Relaxed point defects in Ca3MgO4 (Cmmm)

Each is one defect in a periodic cell, named by the atoms that it adds and removes. Nearby atoms may have rearranged, and its site needn't be the most stable one. Unless it was free, the lattice is the bulk crystal's, which may come from another functional.

One interstitial Co atom (Ca27CoMg9O36, atomic moments summing to 1 μB), loosely relaxed in r2SCAN:
73
Lattice="0 9.3293 -3.3015 0 0 -9.9046 -9.9036 4.6647 0" pbc="T T T"
Ca -9.849 13.955 -13.173
Mg -3.304 9.525 -12.68
Ca -8.272 11.639 -11.551
Ca -1.651 6.949 -11.547
O -8.38 9.301 -11.536
O -4.854 9.328 -11.476
O -1.753 9.328 -11.476
O -0.006 2.368 -9.902
Mg -6.586 4.632 -9.913
Mg -0.016 4.635 -9.911
Ca -3.301 4.655 -9.892
O -6.606 6.9 -9.905
O -0.007 6.903 -9.9
O -3.305 7.072 -9.896
Ca -6.628 9.3 -9.908
Mg -3.304 9.302 -9.922
O -6.643 11.72 -9.914
Ca -9.888 13.971 -9.905
O -3.304 2.296 -9.795
O -4.862 9.347 -8.354
O -1.745 9.347 -8.351
O -5.079 4.654 -8.263
O -1.525 4.654 -8.259
Ca -8.238 6.979 -8.262
O -8.356 9.311 -8.266
Ca -8.269 11.641 -8.256
Ca -5.004 2.372 -8.225
Ca -1.601 2.371 -8.225
O -8.148 4.646 -8.238
Ca -4.949 6.972 -8.236
Ca -1.659 6.973 -8.235
Mg -3.303 9.653 -7.196
O -3.302 2.215 -6.607
Ca -3.303 4.606 -6.603
Mg -6.625 4.684 -6.608
O -3.303 6.837 -6.636
O -6.609 6.893 -6.604
O -9.861 7.064 -6.613
Mg -9.883 9.346 -6.602
Ca -6.642 9.301 -6.628
O -9.894 11.556 -6.605
O -6.603 11.715 -6.605
Ca -9.858 13.962 -6.628
Ca -5.025 2.388 -5.003
Ca -1.576 2.388 -5.002
O -8.153 4.648 -4.967
O -5.093 4.647 -4.961
O -1.515 4.648 -4.963
Co -3.302 9.171 -5.013
O -8.363 9.31 -4.952
Ca -4.935 11.605 -4.957
Ca -4.943 6.942 -4.932
Ca -1.657 6.943 -4.936
Ca -8.234 6.981 -4.944
O -5.144 9.274 -4.923
O -1.459 9.274 -4.934
Ca -8.252 11.637 -4.948
O -3.303 2.328 -3.451
O -0.003 2.38 -3.301
Mg -6.598 4.643 -3.278
Ca -3.303 4.622 -3.299
Mg -0.012 4.642 -3.288
O -6.614 6.878 -3.279
Ca -6.664 9.295 -3.263
O -9.899 11.538 -3.285
O -6.604 11.701 -3.297
O -3.303 6.874 -3.228
Ca -1.675 2.276 -1.657
O -8.129 4.635 -1.645
O -5.056 4.612 -1.625
O -1.549 4.613 -1.628
Ca -4.96 6.948 -1.644
Ca -8.267 6.964 -1.644

One interstitial Co atom (Ca27CoMg9O36, charge +2, atomic moments summing to 2.9 μB), loosely relaxed in r2SCAN:
73
Lattice="0 9.3293 -3.3015 0 0 -9.9046 -9.9036 4.6647 0" pbc="T T T"
Ca -4.969 6.95 -11.526
Ca -1.64 6.951 -11.525
O -8.38 9.301 -11.546
O -4.846 9.31 -11.505
O -1.758 9.31 -11.508
Ca -8.255 11.64 -11.538
Mg -3.303 9.288 -10.014
O -3.303 2.142 -9.891
O -0.019 2.372 -9.894
Ca -9.84 4.638 -9.859
Mg -6.59 4.649 -9.886
Ca -3.302 4.648 -9.883
Mg -0.008 4.655 -9.895
O -6.592 6.903 -9.883
O -0.014 6.904 -9.883
O -3.303 7.063 -9.874
Ca -6.641 9.315 -9.916
O -6.633 11.746 -9.92
O -4.898 9.355 -8.368
O -1.711 9.356 -8.369
O -8.129 4.649 -8.253
Ca -8.248 6.984 -8.262
O -8.366 9.316 -8.255
Ca -8.267 11.648 -8.255
Ca -4.971 2.342 -8.239
Ca -1.633 2.343 -8.24
O -5.026 4.667 -8.228
O -1.576 4.669 -8.226
Ca -4.96 6.993 -8.233
Ca -1.645 6.994 -8.232
Mg -3.305 9.77 -7.385
O -3.302 2.249 -6.581
Ca -3.302 4.63 -6.585
Ca -9.873 4.654 -6.615
Mg -6.637 4.656 -6.641
O -6.605 6.905 -6.598
O -9.871 7.084 -6.625
Mg -9.872 9.318 -6.645
Ca -6.659 9.312 -6.623
O -9.899 11.565 -6.595
O -6.604 11.71 -6.591
O -3.302 7.178 -6.445
Co -3.304 8.785 -5.315
Ca -5.054 2.41 -5.005
Ca -1.552 2.409 -5.007
O -8.159 4.65 -4.943
O -5.055 4.641 -4.946
O -1.546 4.639 -4.944
Ca -5.095 6.84 -4.877
Ca -1.507 6.837 -4.88
Ca -8.261 6.982 -4.943
O -8.339 9.306 -4.939
O -4.985 9.269 -4.91
O -1.621 9.266 -4.907
Ca -8.233 11.633 -4.932
Ca -4.96 11.651 -4.949
O -3.303 2.282 -3.388
O -0.005 2.378 -3.284
Ca -9.854 4.643 -3.318
Ca -3.305 4.648 -3.282
O -6.638 6.887 -3.252
O -3.303 7.082 -3.288
Ca -6.664 9.306 -3.25
O -9.877 11.552 -3.256
O -6.589 11.705 -3.291
Mg -6.645 4.622 -3.237
Mg -9.875 9.28 -3.231
Mg -3.302 9.357 -2.876
Ca -1.647 2.32 -1.646
O -8.153 4.632 -1.643
O -5.048 4.627 -1.63
O -1.564 4.628 -1.632
Ca -8.267 6.962 -1.617

One interstitial Co atom (Ca27CoMg9O36, charge +4, atomic moments summing to 4.7 μB), loosely relaxed in r2SCAN:
73
Lattice="0 9.3293 -3.3015 0 0 -9.9046 -9.9036 4.6647 0" pbc="T T T"
Mg -3.304 9.627 -12.621
Ca -4.989 6.975 -11.529
Ca -1.62 6.979 -11.526
O -8.383 9.304 -11.549
O -4.863 9.33 -11.492
O -1.742 9.332 -11.494
Ca -8.252 11.639 -11.549
O -3.303 2.211 -9.868
O -0.028 2.378 -9.912
Ca -9.832 4.653 -9.857
Mg -6.608 4.658 -9.902
Ca -3.3 4.666 -9.893
O -6.587 6.902 -9.911
O -0.016 6.91 -9.91
O -3.305 7.07 -9.904
Mg -9.89 9.327 -9.91
Ca -6.639 9.328 -9.912
Mg -3.305 9.304 -9.904
O -6.628 11.756 -9.918
O -8.139 4.645 -8.267
Ca -8.26 6.979 -8.286
Ca -4.994 6.981 -8.283
Ca -1.611 6.983 -8.284
O -8.368 9.317 -8.27
O -4.864 9.323 -8.313
O -1.741 9.323 -8.312
Ca -8.243 11.659 -8.274
Ca -5.02 11.675 -8.297
Ca -5.004 2.385 -8.221
Ca -1.601 2.385 -8.227
O -5.036 4.686 -8.225
O -1.569 4.687 -8.219
Mg -3.302 9.61 -7.177
Mg -6.673 4.61 -6.688
Mg -9.847 9.275 -6.7
Ca -6.683 9.324 -6.653
O -3.301 2.243 -6.603
Ca -3.306 4.559 -6.603
Ca -9.874 4.67 -6.61
O -6.636 6.92 -6.641
O -9.879 7.094 -6.623
O -9.87 11.58 -6.641
O -6.586 11.711 -6.59
O -3.306 7.343 -6.408
Ca -1.59 2.345 -4.995
O -8.132 4.664 -4.953
Ca -5.282 6.73 -4.952
Ca -1.327 6.729 -4.958
O -4.858 9.272 -4.952
O -1.748 9.272 -4.96
O -4.999 4.604 -4.934
O -1.601 4.603 -4.94
Ca -8.31 7 -4.948
Co -3.303 8.417 -4.947
O -8.339 9.316 -4.945
Ca -8.196 11.64 -4.94
O -3.302 7.338 -3.492
O -3.303 2.196 -3.335
O -0.02 2.38 -3.278
Ca -3.303 4.543 -3.303
Ca -9.82 4.655 -3.349
O -6.633 6.922 -3.257
O -9.887 11.58 -3.263
O -6.578 11.711 -3.301
Mg -6.64 4.588 -3.223
Mg -9.874 9.248 -3.211
Ca -6.681 9.321 -3.242
O -5.027 4.658 -1.676
O -1.584 4.662 -1.677
Ca -4.954 2.357 -1.638
Ca -1.646 2.358 -1.638
O -8.157 4.634 -1.647
Ca -8.272 6.965 -1.626

One interstitial Fe atom (Ca27FeMg9O36, charge +2, atomic moments summing to 3.8 μB), loosely relaxed in r2SCAN:
73
Lattice="0 9.3293 -3.3015 0 0 -9.9046 -9.9036 4.6647 0" pbc="T T T"
Mg -3.305 9.494 -12.583
Ca -1.65 6.964 -11.556
O -8.391 9.302 -11.547
O -1.734 9.329 -11.451
Ca -8.259 11.635 -11.548
O -4.871 9.333 -11.446
O -3.302 2.139 -9.862
O -0.014 2.388 -9.899
Ca -9.837 4.644 -9.874
Ca -3.303 4.647 -9.9
Mg -6.604 4.651 -9.905
O -6.588 6.894 -9.911
O -0.022 6.9 -9.911
O -3.303 7.049 -9.904
Mg -9.902 9.323 -9.908
Ca -6.646 9.31 -9.91
Mg -3.303 9.302 -9.905
O -6.627 11.743 -9.911
O -4.874 9.332 -8.363
O -1.735 9.329 -8.357
O -8.136 4.644 -8.253
Ca -8.248 6.979 -8.271
Ca -4.967 6.978 -8.253
Ca -1.64 6.975 -8.255
O -8.376 9.312 -8.265
Ca -8.259 11.646 -8.27
Ca -5.005 11.686 -8.287
Ca -4.998 2.378 -8.224
Ca -1.606 2.374 -8.226
O -5.031 4.672 -8.242
O -1.576 4.67 -8.237
Mg -3.307 9.483 -7.221
O -3.3 2.273 -6.602
Mg -6.651 4.637 -6.642
Ca -3.306 4.638 -6.6
Ca -9.871 4.654 -6.604
O -6.623 6.89 -6.623
O -9.879 7.085 -6.613
Mg -9.865 9.303 -6.642
Ca -6.67 9.306 -6.639
O -9.883 11.556 -6.622
O -6.602 11.715 -6.604
O -3.301 7.284 -6.489
Ca -1.598 2.353 -4.986
O -8.136 4.65 -4.959
Ca -1.499 6.84 -4.952
O -1.525 9.294 -4.954
O -5.027 4.627 -4.94
O -1.577 4.624 -4.943
Ca -5.105 6.845 -4.949
Ca -8.268 6.988 -4.95
Fe -3.303 8.834 -4.948
O -8.362 9.314 -4.95
O -5.08 9.298 -4.947
Ca -8.23 11.64 -4.944
Ca -4.967 11.647 -4.948
O -3.301 7.263 -3.417
O -3.3 2.144 -3.344
O -0.006 2.387 -3.297
Ca -9.829 4.645 -3.332
Mg -6.618 4.613 -3.263
Ca -3.305 4.599 -3.306
O -6.624 6.893 -3.275
Mg -9.89 9.276 -3.26
Ca -6.673 9.305 -3.258
O -9.892 11.558 -3.277
O -6.594 11.716 -3.294
O -5.017 4.639 -1.666
O -1.592 4.638 -1.669
Ca -4.963 6.967 -1.655
Ca -1.633 2.315 -1.645
O -8.127 4.635 -1.648
Ca -8.265 6.964 -1.636

One interstitial Fe atom (Ca27FeMg9O36, charge +4, atomic moments summing to 3.8 μB), loosely relaxed in r2SCAN:
73
Lattice="0 9.3293 -3.3015 0 0 -9.9046 -9.9036 4.6647 0" pbc="T T T"
Mg -3.302 9.58 -12.534
Ca -4.986 6.973 -11.532
Ca -1.623 6.975 -11.534
O -8.397 9.295 -11.549
O -4.884 9.333 -11.454
O -1.722 9.333 -11.451
Ca -8.259 11.632 -11.549
O -3.303 2.136 -9.876
O -0.018 2.366 -9.909
Ca -9.829 4.637 -9.854
Mg -6.609 4.654 -9.906
Ca -3.302 4.652 -9.893
O -6.585 6.894 -9.913
O -0.023 6.901 -9.91
O -3.302 7.057 -9.906
Mg -9.885 9.325 -9.913
Ca -6.651 9.327 -9.914
Mg -3.306 9.296 -9.905
O -6.632 11.764 -9.917
O -4.885 9.328 -8.356
O -1.719 9.329 -8.355
O -8.128 4.639 -8.272
Ca -8.253 6.972 -8.279
Ca -4.99 6.982 -8.281
Ca -1.615 6.983 -8.278
O -8.378 9.309 -8.272
Ca -8.25 11.65 -8.272
Ca -5.03 11.674 -8.298
Ca -5.015 2.377 -8.226
Ca -1.589 2.377 -8.23
O -5.021 4.681 -8.224
O -1.583 4.681 -8.219
Mg -3.303 9.569 -7.269
Mg -6.674 4.622 -6.683
Mg -9.847 9.288 -6.693
Ca -6.689 9.311 -6.654
O -3.301 2.235 -6.605
Ca -3.304 4.529 -6.599
Ca -9.857 4.667 -6.611
O -6.619 6.9 -6.632
O -9.875 7.104 -6.618
O -9.886 11.562 -6.632
O -6.589 11.703 -6.592
O -3.307 7.577 -6.427
Ca -1.58 2.345 -4.994
Ca -5.215 6.769 -4.95
Ca -1.395 6.768 -4.956
O -4.968 9.231 -4.953
O -1.639 9.227 -4.958
O -4.972 4.615 -4.925
O -1.628 4.613 -4.927
O -8.12 4.655 -4.95
Ca -8.287 6.993 -4.95
Fe -3.304 8.649 -4.949
O -8.354 9.309 -4.947
Ca -8.212 11.63 -4.945
Ca -4.969 11.658 -4.933
O -3.304 7.583 -3.473
O -3.303 2.126 -3.324
O -0.016 2.372 -3.284
Ca -3.303 4.476 -3.296
Ca -9.815 4.643 -3.348
O -6.617 6.9 -3.266
O -9.899 11.558 -3.273
O -6.589 11.701 -3.302
Mg -6.632 4.597 -3.228
Mg -9.883 9.257 -3.217
Ca -6.689 9.305 -3.242
O -5.013 4.643 -1.675
O -1.599 4.645 -1.676
Ca -1.631 2.327 -1.633
O -8.144 4.627 -1.646
Ca -8.268 6.956 -1.632

One interstitial Fe atom (Ca27FeMg9O36, atomic moments summing to 2 μB), loosely relaxed in r2SCAN:
73
Lattice="0 9.3293 -3.3015 0 0 -9.9046 -9.9036 4.6647 0" pbc="T T T"
Ca -9.859 13.955 -13.18
Mg -3.305 9.671 -12.613
Ca -1.661 6.957 -11.565
Ca -8.272 11.631 -11.558
O -8.375 9.295 -11.545
O -4.863 9.344 -11.465
O -1.744 9.344 -11.466
O -0.013 2.362 -9.905
Mg -6.587 4.647 -9.92
Mg -0.018 4.648 -9.917
Ca -3.302 4.679 -9.889
O -6.606 6.902 -9.915
O -0.006 6.902 -9.91
O -3.303 7.091 -9.903
Ca -6.633 9.306 -9.911
Mg -3.305 9.304 -9.906
O -6.65 11.728 -9.909
Ca -9.884 13.973 -9.905
O -3.304 2.372 -9.749
O -5.098 4.664 -8.261
O -1.507 4.664 -8.258
Ca -8.242 6.97 -8.268
O -8.353 9.305 -8.268
O -4.864 9.34 -8.347
O -1.745 9.341 -8.345
Ca -8.265 11.634 -8.257
Ca -5.022 2.398 -8.211
Ca -1.583 2.397 -8.21
O -8.155 4.639 -8.246
Ca -4.954 6.969 -8.245
Ca -1.651 6.97 -8.242
Mg -3.304 9.635 -7.187
O -3.303 6.823 -6.662
O -3.302 2.209 -6.606
Ca -3.304 4.596 -6.614
Mg -6.63 4.684 -6.609
O -6.614 6.896 -6.613
O -9.855 7.069 -6.606
Mg -9.88 9.346 -6.601
Ca -6.652 9.302 -6.626
O -9.886 11.558 -6.609
O -6.595 11.71 -6.6
Ca -9.849 13.962 -6.628
Ca -5.022 2.378 -5
Ca -1.581 2.38 -4.999
O -8.153 4.643 -4.963
O -5.098 4.634 -4.97
O -1.51 4.636 -4.972
Ca -4.945 6.915 -4.95
Ca -1.657 6.918 -4.955
O -1.473 9.246 -4.959
Ca -8.231 6.978 -4.944
Fe -3.301 9.144 -4.945
O -5.128 9.248 -4.944
O -8.361 9.306 -4.947
Ca -8.247 11.632 -4.947
Ca -4.918 11.6 -4.944
O -3.304 2.315 -3.455
O -0.01 2.376 -3.298
Mg -6.593 4.639 -3.28
Ca -3.303 4.597 -3.3
Mg -0.013 4.637 -3.29
O -6.611 6.882 -3.281
O 0.001 6.878 -3.291
Ca -6.654 9.296 -3.268
O -6.599 11.696 -3.299
O -3.303 6.818 -3.248
Ca -4.95 6.955 -1.66
Ca -1.69 2.274 -1.645
O -8.129 4.631 -1.648
O -5.057 4.61 -1.625
O -1.548 4.612 -1.627
Ca -8.272 6.957 -1.645

One interstitial Fe atom (Ca27FeMg9O36, charge -2), loosely relaxed in r2SCAN:
73
Lattice="0 9.3293 -3.3015 0 0 -9.9046 -9.9036 4.6647 0" pbc="T T T"
Ca -9.819 13.951 -13.157
Ca -1.659 6.953 -11.55
O -8.411 9.29 -11.497
O -4.852 9.329 -11.5
O -1.775 9.327 -11.516
Ca -8.269 11.635 -11.536
Mg -3.308 9.319 -10.009
Mg -6.559 4.609 -9.921
Mg -0.032 4.61 -9.919
Ca -3.299 4.657 -9.893
O -6.607 6.905 -9.902
O -0.009 6.912 -9.895
O -9.897 7.049 -9.877
O -3.304 7.064 -9.901
Ca -6.639 9.305 -9.899
O -6.652 11.725 -9.911
Ca -9.878 13.978 -9.902
O -3.308 2.357 -9.747
O -4.858 9.371 -8.488
O -1.75 9.369 -8.48
O -1.492 4.649 -8.273
O -5.095 4.653 -8.267
Ca -5.004 2.36 -8.235
Ca -1.605 2.356 -8.239
O -8.128 4.651 -8.202
Ca -8.222 7 -8.247
Ca -4.922 6.983 -8.218
Ca -1.674 6.979 -8.219
O -8.323 9.319 -8.226
Ca -8.269 11.643 -8.237
Mg -3.308 9.733 -7.32
O -3.295 6.719 -6.656
O -3.302 2.215 -6.62
Ca -3.294 4.574 -6.597
Mg -6.617 4.705 -6.605
O -6.601 6.901 -6.606
O -9.848 7.07 -6.614
Ca -6.492 9.304 -6.553
Ca -0.08 9.295 -6.581
Mg -9.853 9.357 -6.591
O -9.89 11.559 -6.609
O -6.597 11.707 -6.6
Fe -3.291 9.129 -5.207
Ca -5.039 2.412 -5.005
Ca -1.563 2.409 -5.007
O -5.126 4.659 -4.971
O -1.497 4.654 -4.958
Ca -4.872 11.521 -4.958
O -8.177 4.648 -4.947
Ca -8.216 6.979 -4.931
Ca -4.903 6.987 -4.944
Ca -1.685 6.977 -4.945
O -8.382 9.305 -4.946
Ca -8.248 11.632 -4.944
O -1.427 9.229 -4.751
O -5.141 9.241 -4.681
O -3.301 2.439 -3.536
O -0.011 2.373 -3.304
Mg -6.613 4.65 -3.258
Ca -3.316 4.655 -3.3
Mg -0.046 4.651 -3.279
O -9.884 11.504 -3.257
O -6.623 11.724 -3.277
O -6.636 6.845 -3.247
O -3.307 6.905 -3.201
Ca -6.707 9.294 -3.244
Mg -3.331 9.5 -2.922
Ca -1.744 2.182 -1.659
O -8.105 4.626 -1.628
O -5.053 4.607 -1.619
O -1.559 4.607 -1.63
Ca -8.303 6.94 -1.634
Ca -4.964 6.952 -1.644

One interstitial Fe atom (Ca27FeMg9O36, charge -1, atomic moments summing to 1.2 μB), loosely relaxed in r2SCAN:
73
Lattice="0 9.3293 -3.3015 0 0 -9.9046 -9.9036 4.6647 0" pbc="T T T"
Ca -9.865 13.949 -13.192
Mg -3.306 9.706 -12.629
Ca -1.666 6.96 -11.574
Ca -8.274 11.63 -11.553
O -8.376 9.291 -11.536
O -4.862 9.358 -11.458
O -1.749 9.357 -11.458
O -0.011 2.362 -9.894
Mg -6.572 4.629 -9.937
Mg -0.023 4.631 -9.929
Ca -3.302 4.681 -9.895
O -6.602 6.91 -9.915
O -0.014 6.915 -9.911
O -3.303 7.101 -9.903
Ca -6.634 9.304 -9.909
Mg -3.304 9.311 -9.907
O -6.653 11.721 -9.91
Ca -9.88 13.98 -9.91
O -3.303 2.417 -9.705
O -4.86 9.352 -8.352
O -1.745 9.352 -8.352
O -5.108 4.674 -8.258
O -1.499 4.674 -8.259
Ca -8.241 6.968 -8.271
O -8.355 9.304 -8.276
Ca -8.265 11.636 -8.263
Ca -5.027 2.411 -8.21
Ca -1.579 2.41 -8.208
O -8.156 4.637 -8.246
Ca -4.946 6.977 -8.239
Ca -1.658 6.978 -8.235
Mg -3.301 9.668 -7.171
O -3.302 6.829 -6.664
O -3.303 2.215 -6.607
Ca -3.304 4.615 -6.605
Mg -6.636 4.701 -6.605
O -6.621 6.883 -6.629
O -9.849 7.069 -6.606
Ca -6.65 9.302 -6.615
Mg -9.888 9.361 -6.594
O -9.874 11.544 -6.623
O -6.602 11.714 -6.609
Ca -9.848 13.962 -6.615
Ca -5.026 2.388 -4.998
Ca -1.575 2.386 -4.997
O -8.157 4.644 -4.972
O -5.11 4.639 -4.978
O -1.509 4.636 -4.977
Ca -4.94 6.941 -4.951
Ca -1.658 6.938 -4.953
O -5.2 9.202 -4.95
O -1.405 9.2 -4.964
O -8.384 9.306 -4.951
Ca -8.219 6.982 -4.946
Fe -3.302 9.075 -4.938
Ca -4.888 11.523 -4.942
Ca -8.241 11.63 -4.945
O -3.303 2.353 -3.492
O -0.002 2.379 -3.308
Mg -6.574 4.632 -3.265
Ca -3.302 4.61 -3.301
Mg -0.027 4.634 -3.285
O -6.622 6.863 -3.266
Ca -6.652 9.291 -3.284
O -9.893 11.524 -3.277
O -6.605 11.697 -3.286
O -3.303 6.828 -3.244
Ca -4.948 6.959 -1.668
Ca -1.724 2.19 -1.642
O -8.105 4.628 -1.639
O -5.049 4.603 -1.625
O -1.546 4.604 -1.624
Ca -8.286 6.952 -1.642

One interstitial Fe atom (Ca27FeMg9O36, charge +1, atomic moments summing to 2.9 μB), loosely relaxed in r2SCAN:
73
Lattice="0 9.3293 -3.3015 0 0 -9.9046 -9.9036 4.6647 0" pbc="T T T"
Ca -9.856 13.958 -13.183
Mg -3.305 9.781 -12.485
Ca -1.668 6.989 -11.6
O -8.382 9.303 -11.55
Ca -8.275 11.637 -11.565
O -4.883 9.367 -11.439
O -1.727 9.367 -11.44
O -0.013 2.368 -9.91
Mg -6.599 4.662 -9.931
Ca -3.303 4.687 -9.914
Mg -0.005 4.665 -9.929
O -6.596 6.9 -9.937
O -0.014 6.901 -9.936
O -3.303 7.089 -9.933
Ca -6.641 9.307 -9.906
O -6.644 11.737 -9.898
Ca -9.879 13.976 -9.902
O -3.303 2.368 -9.766
Mg -3.305 9.301 -9.841
O -8.154 4.643 -8.252
O -5.082 4.681 -8.267
O -1.525 4.681 -8.264
Ca -8.244 6.973 -8.28
Ca -4.97 6.966 -8.281
Ca -1.633 6.968 -8.279
O -8.362 9.308 -8.267
O -4.856 9.316 -8.315
O -1.75 9.317 -8.314
Ca -8.26 11.644 -8.266
Ca -4.99 11.664 -8.274
Ca -5.044 2.43 -8.195
Ca -1.56 2.429 -8.196
Mg -3.302 9.407 -7.082
O -3.304 6.986 -6.661
O -3.302 2.233 -6.609
Ca -3.304 4.642 -6.627
Mg -6.654 4.652 -6.623
O -6.631 6.883 -6.633
O -9.862 7.077 -6.594
Mg -9.861 9.313 -6.622
Ca -6.667 9.299 -6.635
O -9.874 11.546 -6.628
O -6.594 11.706 -6.598
Ca -1.615 2.336 -4.971
O -8.141 4.65 -4.965
O -5.053 4.609 -4.963
O -1.551 4.61 -4.966
Ca -5.039 6.858 -4.999
Ca -1.565 6.858 -5.003
O -5.1 9.251 -4.97
O -1.506 9.251 -4.981
Ca -8.253 6.987 -4.944
O -8.364 9.312 -4.95
Ca -8.239 11.64 -4.949
Ca -4.946 11.627 -4.934
Fe -3.302 8.932 -4.722
O -3.302 7.011 -3.426
O -3.304 2.165 -3.336
O -0.011 2.373 -3.292
Ca -9.831 4.63 -3.333
Mg -6.593 4.622 -3.28
Ca -3.301 4.615 -3.317
Mg -0.007 4.622 -3.285
O -6.609 6.885 -3.297
O 0 6.882 -3.304
Ca -6.658 9.297 -3.272
O -6.596 11.7 -3.3
O -5.031 4.637 -1.669
O -1.574 4.638 -1.668
Ca -8.261 6.968 -1.65
Ca -4.943 6.988 -1.695
Ca -1.659 2.297 -1.635
O -8.125 4.638 -1.649

One interstitial Fe atom (Ca27FeMg9O36, charge +3, atomic moments summing to 4.7 μB), loosely relaxed in r2SCAN:
73
Lattice="0 9.3293 -3.3015 0 0 -9.9046 -9.9036 4.6647 0" pbc="T T T"
Mg -3.305 9.599 -12.626
O -8.381 9.307 -11.551
Ca -4.978 6.978 -11.543
Ca -1.634 6.981 -11.54
O -4.86 9.34 -11.475
O -1.746 9.341 -11.479
Ca -8.257 11.643 -11.549
O -3.303 2.205 -9.858
O -0.023 2.383 -9.909
Ca -9.852 4.645 -9.872
Mg -6.607 4.654 -9.906
Ca -3.302 4.662 -9.898
O -6.585 6.904 -9.909
O -0.019 6.91 -9.909
O -3.305 7.065 -9.904
Mg -9.889 9.324 -9.912
Ca -6.637 9.319 -9.914
Mg -3.304 9.311 -9.904
O -6.628 11.753 -9.918
O -8.143 4.648 -8.265
Ca -8.256 6.982 -8.286
Ca -4.978 6.985 -8.268
Ca -1.627 6.988 -8.27
O -8.361 9.317 -8.267
O -4.864 9.333 -8.331
O -1.742 9.335 -8.328
Ca -8.248 11.659 -8.274
Ca -5.017 11.683 -8.294
Ca -5.002 2.389 -8.224
Ca -1.604 2.389 -8.227
O -5.037 4.685 -8.232
O -1.567 4.686 -8.228
Mg -3.304 9.585 -7.177
Mg -6.675 4.616 -6.682
Mg -9.842 9.281 -6.692
O -3.302 2.267 -6.602
Ca -3.305 4.607 -6.604
Ca -9.881 4.659 -6.611
O -6.643 6.899 -6.639
O -9.878 7.092 -6.621
Ca -6.658 9.314 -6.635
O -9.863 11.559 -6.639
O -6.593 11.714 -6.594
O -3.304 7.298 -6.449
Ca -1.594 2.354 -4.991
O -8.142 4.665 -4.957
Ca -5.252 6.762 -4.951
Ca -1.355 6.758 -4.955
O -1.66 9.28 -4.956
O -5.01 4.612 -4.932
O -1.594 4.609 -4.937
Ca -8.302 7.003 -4.948
Fe -3.303 8.45 -4.948
O -8.345 9.321 -4.949
O -4.945 9.282 -4.95
Ca -8.202 11.646 -4.94
Ca -4.949 11.658 -4.941
O -3.303 7.292 -3.452
O -3.304 2.195 -3.348
O -0.012 2.382 -3.282
Ca -9.842 4.646 -3.33
Ca -3.302 4.571 -3.294
O -6.639 6.902 -3.261
Ca -6.657 9.312 -3.259
O -9.879 11.562 -3.264
O -6.585 11.714 -3.298
Mg -6.638 4.589 -3.228
Mg -9.877 9.249 -3.215
O -5.028 4.652 -1.669
O -1.58 4.655 -1.667
Ca -1.652 2.329 -1.642
O -8.149 4.639 -1.646
Ca -8.265 6.972 -1.626
